Relaxed structures from a DFT study of gaseous AuMe(NH3); name: ammine(methyl)gold

They can include metastable forms and fragments. An ion may have rearranged or come apart. Learned potentials proposed many of the starting structures.

The neutral form of AuMe(NH3) (1 Au, 1 C, 6 H and 1 N atoms, singlet), relaxed in ωB97X-D3(BJ):
9
pbc="F F F"
Au 0.032 -0.016 -0.039
C 1.267 -0.615 -1.532
H 1.497 0.216 -2.205
H 2.21 -0.995 -1.128
H 0.806 -1.412 -2.123
N -1.288 0.626 1.558
H -1.537 1.603 1.449
H -0.843 0.512 2.462
H -2.144 0.081 1.558

The cation of AuMe(NH3) (1 Au, 1 C, 6 H and 1 N atoms, charge +1, doublet), relaxed in ωB97X-D3(BJ):
9
pbc="F F F"
Au 0.051 -0.025 -0.062
C 1.314 -0.644 -1.58
H 1.474 0.258 -2.173
H 2.201 -1.001 -1.056
H 0.748 -1.424 -2.092
N -1.274 0.624 1.532
H -1.531 1.604 1.435
H -0.844 0.518 2.449
H -2.14 0.089 1.546
